Relaxed point defects in SiSnGe2 (I-42d)

Each is one defect in a periodic cell, named by the atoms that it adds and removes. Nearby atoms may have rearranged, and its site needn't be the most stable one. Unless it was free, the lattice is the bulk crystal's, which may come from another functional.

One interstitial Ge atom (Ge25Si12Sn12, charge -3, atomic moments summing to 0.5 μB), loosely relaxed in r2SCAN:
49
Lattice="2.9186 -8.7559 -5.7881 2.9186 8.7559 -5.7881 8.7559 -2.9186 5.7881" pbc="T T T"
Si 5.881 -2.998 -8.708
Ge 4.41 -4.278 -7.294
Ge 4.466 1.602 -7.293
Ge 7.339 -1.726 -7.241
Sn 5.887 -5.882 -5.875
Si 3.027 -2.966 -5.845
Si 8.773 -3.012 -5.792
Sn 5.871 -0.062 -5.794
Si 3.016 2.828 -5.841
Si 8.75 2.913 -5.784
Si 2.963 8.686 -5.801
Sn 11.68 -0.118 -5.742
Ge 9.237 -6.452 -5.075
Ge 4.26 -7.332 -4.381
Ge 4.261 4.353 -4.393
Ge 7.474 -4.434 -4.304
Ge 13.374 -4.439 -4.33
Ge 4.148 -1.462 -4.331
Ge 9.998 -1.535 -4.308
Ge 7.506 1.437 -4.341
Sn 5.835 -2.894 -2.976
Si 2.875 -0.002 -2.989
Sn 5.876 -8.785 -2.885
Si 2.996 -5.871 -2.944
Sn 11.696 -2.986 -2.895
Si 8.79 -0.026 -2.906
Sn 5.849 2.87 -2.878
Si 8.806 -5.95 -2.782
Sn 10.807 -8.048 -2.379
Ge 4.429 -4.571 -1.478
Ge 1.505 -1.304 -1.477
Ge 7.329 -1.309 -1.47
Ge 4.371 1.14 -1.502
Ge 10.368 1.208 -1.54
Ge 7.38 4.529 -1.462
Ge 10.283 -10.475 -1.445
Ge 7.293 -7.155 -1.351
Ge 10.246 -4.613 -1.401
Sn 3.007 -2.902 -0.011
Sn 8.876 -2.875 0.029
Si 5.932 0.002 -0.013
Sn 8.897 2.806 -0.049
Ge 8.357 0.233 0.899
Ge 10.492 -7.347 1.373
Ge 7.161 -4.375 1.412
Ge 4.668 -1.428 1.46
Ge 10.392 -1.266 1.581
Sn 8.849 -5.877 2.804
Si 5.896 -2.936 2.871

One interstitial Si atom (Ge24Si13Sn12, charge +2), loosely relaxed in r2SCAN:
49
Lattice="2.9186 -8.7559 -5.7881 2.9186 8.7559 -5.7881 8.7559 -2.9186 5.7881" pbc="T T T"
Si 5.87 -2.92 -8.651
Ge 4.43 1.619 -7.274
Ge 4.36 -4.214 -7.181
Ge 7.309 -1.613 -7.192
Sn 5.859 -5.863 -5.77
Si 8.731 -2.899 -5.77
Sn 5.832 0.003 -5.761
Sn 11.649 0.017 -5.756
Si 2.962 2.895 -5.828
Ge 7.528 1.454 -4.351
Ge 4.293 4.385 -4.353
Ge 4.198 -7.315 -4.336
Ge 7.484 -4.376 -4.332
Ge 13.335 -4.362 -4.332
Ge 4.183 -1.464 -4.328
Ge 10.021 -1.46 -4.317
Sn 5.847 -8.762 -2.896
Si 2.947 -5.838 -2.917
Si 8.754 -5.822 -2.893
Sn 5.836 -2.922 -2.891
Sn 11.656 -2.928 -2.875
Si 2.944 0.003 -2.888
Si 8.743 -0.019 -2.89
Sn 5.865 2.872 -2.904
Ge 7.303 -7.112 -1.455
Ge 4.392 -4.586 -1.452
Ge 1.47 -1.261 -1.466
Ge 10.221 1.29 -1.48
Ge 7.198 4.677 -1.538
Ge 10.201 -4.565 -1.428
Ge 7.279 -1.264 -1.445
Ge 4.39 1.275 -1.445
Ge 10.113 -10.498 -1.348
Sn 2.971 -2.882 -0.051
Sn 8.663 3.034 -0.098
Si 5.856 -5.841 -0.02
Si 11.652 -5.82 0.01
Sn 8.734 -2.906 -0.009
Si 0.029 -0.018 -0.008
Si 5.845 0.014 -0.017
Ge 10.423 -7.315 1.446
Ge 7.108 -4.389 1.448
Ge 4.584 -1.429 1.435
Si 10.295 1.441 1.44
Ge 7.097 1.489 1.442
Ge 10.411 -1.477 1.458
Si 5.834 -2.912 2.843
Sn 8.789 -5.824 2.865
Sn 8.638 -0.088 2.996

One interstitial Si atom (Ge24Si13Sn12, charge +1, atomic moments summing to 0.4 μB), loosely relaxed in r2SCAN:
49
Lattice="2.9186 -8.7559 -5.7881 2.9186 8.7559 -5.7881 8.7559 -2.9186 5.7881" pbc="T T T"
Si 5.913 -2.931 -8.652
Sn 8.763 -0.02 -8.67
Ge 4.369 -4.199 -7.202
Ge 7.312 -1.621 -7.159
Ge 4.415 1.618 -7.249
Sn 5.844 -5.86 -5.772
Sn 5.831 0.011 -5.752
Sn 11.66 -0.011 -5.76
Si 2.952 2.909 -5.796
Si 8.759 2.912 -5.785
Si 8.748 -2.906 -5.738
Ge 4.193 -7.33 -4.33
Ge 7.484 -4.392 -4.327
Ge 13.374 -4.38 -4.348
Ge 4.182 -1.47 -4.327
Ge 10.05 -1.48 -4.282
Ge 7.541 1.437 -4.321
Ge 4.307 4.357 -4.339
Si 2.939 -5.856 -2.907
Si 8.713 -5.845 -2.874
Sn 11.683 -2.964 -2.87
Sn 5.844 -2.924 -2.896
Si 2.933 -0.005 -2.904
Si 8.764 -0.027 -2.869
Sn 5.893 2.848 -2.887
Ge 7.189 4.715 -1.554
Ge 4.394 -4.59 -1.456
Ge 1.481 -1.271 -1.46
Ge 4.369 1.269 -1.451
Ge 10.224 1.305 -1.455
Ge 10.178 -10.433 -1.412
Ge 7.282 -7.125 -1.42
Ge 10.196 -4.593 -1.437
Ge 7.279 -1.268 -1.432
Sn 8.522 3.023 -0.097
Si 11.658 -5.833 0.011
Sn 2.965 -2.91 -0.035
Sn 8.756 -2.917 -0.012
Si 0.025 -0.011 -0.036
Si 5.796 -0.006 -0.023
Si 10.321 1.696 1.292
Ge 7.113 -4.385 1.446
Ge 4.572 -1.452 1.436
Ge 7.004 1.463 1.447
Ge 10.422 -7.325 1.45
Ge 10.405 -1.474 1.458
Si 5.858 -2.897 2.846
Sn 8.788 -5.827 2.872
Sn 8.703 -0.008 2.9

One interstitial Sn atom (Ge24Si12Sn13, charge +2), loosely relaxed in r2SCAN:
49
Lattice="2.9186 -8.7559 -5.7881 2.9186 8.7559 -5.7881 8.7559 -2.9186 5.7881" pbc="T T T"
Si 5.939 -2.879 -8.601
Ge 4.464 1.605 -7.301
Ge 7.334 -1.569 -7.155
Ge 4.383 -4.211 -7.14
Si 3.008 2.853 -5.876
Sn 5.885 -5.867 -5.76
Si 2.909 -2.9 -5.767
Si 8.735 -2.88 -5.76
Sn 5.83 0.017 -5.75
Sn 11.631 0.027 -5.728
Ge 7.53 1.458 -4.355
Ge 4.305 4.386 -4.368
Ge 4.214 -7.308 -4.344
Ge 7.502 -4.371 -4.328
Ge 13.345 -4.35 -4.323
Ge 4.195 -1.467 -4.318
Ge 10.025 -1.468 -4.297
Sn 5.86 -8.749 -2.895
Si 2.967 -5.833 -2.928
Si 8.771 -5.813 -2.888
Sn 5.855 -2.918 -2.891
Sn 11.673 -2.93 -2.875
Si 2.948 -0.018 -2.877
Si 8.735 -0.022 -2.903
Sn 5.843 2.859 -2.936
Ge 7.108 4.724 -1.614
Ge 7.313 -7.103 -1.458
Ge 4.406 -4.578 -1.461
Ge 1.468 -1.275 -1.463
Ge 4.395 1.27 -1.45
Ge 10.231 1.276 -1.528
Ge 10.22 -4.564 -1.424
Ge 7.292 -1.262 -1.441
Ge 10.032 -10.571 -1.27
Sn 8.618 3.13 -0.222
Si 5.856 -5.841 -0.027
Sn 2.983 -2.887 -0.049
Sn 8.739 -2.918 -0.011
Si 0.041 -0.028 0.006
Si 5.857 0.021 -0.024
Ge 10.434 -7.311 1.445
Ge 7.104 -4.39 1.438
Ge 4.589 -1.411 1.424
Ge 7.093 1.498 1.44
Ge 10.41 -1.518 1.465
Sn 10.122 1.438 1.451
Si 5.816 -2.914 2.822
Sn 8.79 -5.823 2.85
Sn 8.569 -0.189 3.119

One interstitial Sn atom (Ge24Si12Sn13, charge +1, atomic moments summing to 0.4 μB), loosely relaxed in r2SCAN:
49
Lattice="2.9186 -8.7559 -5.7881 2.9186 8.7559 -5.7881 8.7559 -2.9186 5.7881" pbc="T T T"
Si 5.931 -2.901 -8.617
Ge 4.475 1.59 -7.297
Ge 4.387 -4.214 -7.159
Ge 7.327 -1.59 -7.152
Si 3.03 2.831 -5.886
Sn 5.885 -5.874 -5.76
Si 2.92 -2.902 -5.771
Si 8.736 -2.882 -5.751
Sn 5.846 0.019 -5.756
Si 2.95 8.725 -5.778
Sn 11.63 0.028 -5.721
Ge 4.285 4.373 -4.37
Ge 4.218 -7.32 -4.335
Ge 7.506 -4.375 -4.322
Ge 13.336 -4.368 -4.33
Ge 4.197 -1.457 -4.318
Ge 10.022 -1.463 -4.281
Ge 7.544 1.459 -4.341
Sn 5.833 2.841 -2.957
Sn 5.862 -8.755 -2.878
Si 2.971 -5.839 -2.924
Si 8.778 -5.805 -2.89
Sn 5.859 -2.909 -2.893
Sn 11.675 -2.933 -2.885
Si 2.949 -0.017 -2.877
Si 8.746 -0.012 -2.889
Ge 7.048 4.751 -1.64
Ge 7.319 -7.095 -1.455
Ge 4.411 -4.574 -1.457
Ge 1.472 -1.272 -1.453
Ge 10.256 1.257 -1.504
Ge 10.229 -4.564 -1.421
Ge 7.302 -1.26 -1.425
Ge 4.396 1.261 -1.445
Ge 10.024 -10.573 -1.26
Sn 8.573 3.157 -0.296
Si 5.861 -5.836 -0.019
Sn 2.981 -2.894 -0.037
Sn 8.757 -2.917 0.005
Si 5.859 0.027 -0.02
Ge 4.592 -1.406 1.427
Ge 7.093 1.526 1.424
Sn 10.087 1.472 1.39
Ge 10.442 -7.308 1.454
Ge 7.107 -4.39 1.459
Ge 10.427 -1.499 1.477
Si 5.803 -2.917 2.832
Sn 8.796 -5.831 2.868
Sn 8.564 -0.185 3.101
